Relaxed surfaces of TbNi2Ge2 (I4/mmm)

Miller indices refer to the conventional cell with roughly a = 4.0 Å, c = 9.8 Å. A slab's termination, or an adsorbate's site, needn't be the most stable one. Unless it was free, the lattice is the bulk crystal's, which may come from another functional.

A (103) slab (6 Ge, 6 Ni and 3 Tb atoms), relaxed in RPBE:
15
Lattice="4.1239 0 0 -2.0619 7.9123 0 0 0 21.8084" pbc="T T F"
Ge 0.001 6.938 7.96
Ni 2.063 1.38 8.128
Ge 0.001 2.403 8.401
Tb 2.062 4.751 8.547
Ni 2.063 7.846 8.843
Ni 0 6.22 10.262
Ge 0 3.831 10.665
Tb 2.062 1.464 10.904
Ge 2.062 7.01 11.143
Ni 2.062 4.621 11.547
Ni -0.001 2.995 12.966
Tb 0 6.089 13.261
Ge -0.001 0.526 13.407
Ni 2.061 1.549 13.681
Ge 2.061 3.903 13.848

A (103) slab with C added as an adsorbate (1 C, 12 Ge, 12 Ni and 6 Tb atoms), relaxed in RPBE with the first 16 atoms held:
31
Lattice="2.0619 7.9123 0 -8.2477 0 0 0 0 21.8084" pbc="T T F"
Ge -4.123 6.938 6.71
Ge 0.001 6.938 6.71
Ni -6.185 1.38 6.878
Ni -2.061 1.38 6.878
Ge -4.123 2.403 7.151
Ge 0.001 2.403 7.151
Tb -6.186 4.751 7.297
Tb -2.062 4.751 7.297
Ni -6.185 7.846 7.593
Ni -2.061 7.846 7.593
Ni -4.124 6.22 9.012
Ni 0 6.22 9.012
Ge -4.124 3.831 9.415
Ge 0 3.831 9.415
Tb -6.186 1.464 9.654
Tb -2.062 1.464 9.654
Ge -6.188 6.934 9.924
Ge -2.059 7.098 9.889
Ni -2.06 4.745 10.129
Ni -6.187 4.457 10.516
Ni -4.276 2.949 11.8
C -6.187 3.006 11.765
Ni 0.145 2.956 11.777
Tb -4.041 6.146 12.019
Tb -0.082 6.132 12.006
Ge -0.065 0.466 12.187
Ge -4.06 0.497 12.293
Ni -2.049 1.601 12.412
Ge -2.062 3.908 12.434
Ni -6.199 1.309 12.466
Ge -6.191 4.402 13.184

A (103) slab (12 Ge, 12 Ni and 6 Tb atoms), relaxed in RPBE with the first 16 atoms held:
30
Lattice="2.0619 7.9123 0 -8.2477 0 0 0 0 21.8084" pbc="T T F"
Ge -4.123 6.938 6.71
Ge 0.001 6.938 6.71
Ni -6.185 1.38 6.878
Ni -2.061 1.38 6.878
Ge -4.123 2.403 7.151
Ge 0.001 2.403 7.151
Tb -6.186 4.751 7.297
Tb -2.062 4.751 7.297
Ni -6.185 7.846 7.593
Ni -2.061 7.846 7.593
Ni -4.124 6.22 9.012
Ni 0 6.22 9.012
Ge -4.124 3.831 9.415
Ge 0 3.831 9.415
Tb -6.186 1.464 9.654
Tb -2.062 1.464 9.654
Ge -6.185 7 9.895
Ge -2.061 7.013 9.893
Ni -6.185 4.604 10.308
Ni -2.062 4.625 10.283
Ni -4.128 2.994 11.712
Ni 0.005 2.993 11.709
Tb -4.124 6.085 12.01
Tb 0.003 6.085 12.008
Ge -4.123 0.521 12.165
Ge 0 0.521 12.158
Ni -6.186 1.543 12.433
Ni -2.061 1.543 12.43
Ge -6.186 3.896 12.614
Ge -2.061 3.894 12.583

A (103) slab with O added as an adsorbate (12 Ge, 12 Ni, 1 O and 6 Tb atoms), relaxed in RPBE with the first 16 atoms held:
31
Lattice="2.0619 7.9123 0 -8.2477 0 0 0 0 21.8084" pbc="T T F"
Ge -4.123 6.938 6.71
Ge 0.001 6.938 6.71
Ni -6.185 1.38 6.878
Ni -2.061 1.38 6.878
Ge -4.123 2.403 7.151
Ge 0.001 2.403 7.151
Tb -6.186 4.751 7.297
Tb -2.062 4.751 7.297
Ni -6.185 7.846 7.593
Ni -2.061 7.846 7.593
Ni -4.124 6.22 9.012
Ni 0 6.22 9.012
Ge -4.124 3.831 9.415
Ge 0 3.831 9.415
Tb -6.186 1.464 9.654
Tb -2.062 1.464 9.654
Ge -6.187 7.001 9.88
Ge -2.058 7.001 9.916
Ni -6.184 4.583 10.258
Ni -2.067 4.631 10.317
Ni -4.115 3.012 11.703
Ni -0.027 3.097 11.701
Ge -0.018 0.701 11.987
Ge -4.092 0.515 12.148
Tb 0.191 6.138 12.205
Tb -4.315 6.161 12.21
Ni -2.079 1.617 12.441
Ni -6.161 1.48 12.501
Ge -6.185 3.796 12.537
Ge -2.081 3.971 12.613
O -6.174 5.554 13.339

A (103) slab with O added as an adsorbate (12 Ge, 12 Ni, 1 O and 6 Tb atoms), relaxed in RPBE with the first 16 atoms held:
31
Lattice="2.0619 7.9123 0 -8.2477 0 0 0 0 21.8084" pbc="T T F"
Ge -4.123 6.938 6.71
Ge 0.001 6.938 6.71
Ni -6.185 1.38 6.878
Ni -2.061 1.38 6.878
Ge -4.123 2.403 7.151
Ge 0.001 2.403 7.151
Tb -6.186 4.751 7.297
Tb -2.062 4.751 7.297
Ni -6.185 7.846 7.593
Ni -2.061 7.846 7.593
Ni -4.124 6.22 9.012
Ni 0 6.22 9.012
Ge -4.124 3.831 9.415
Ge 0 3.831 9.415
Tb -6.186 1.464 9.654
Tb -2.062 1.464 9.654
Ge -2.062 7.011 9.848
Ge -6.184 6.979 9.911
Ni -2.065 4.612 10.333
Ni -6.189 4.575 10.359
Ni 0.031 3.112 11.712
Ni -4.148 3.226 11.766
Ge 0.054 0.595 12.095
Ge -4.141 0.78 12.153
Tb -3.965 6.266 12.186
Tb -0.163 6.263 12.19
Ni -2.006 1.561 12.363
Ni -6.197 1.759 12.382
Ge -2.031 3.845 12.609
Ge -6.209 4.119 12.715
O -2.071 6.967 13.126
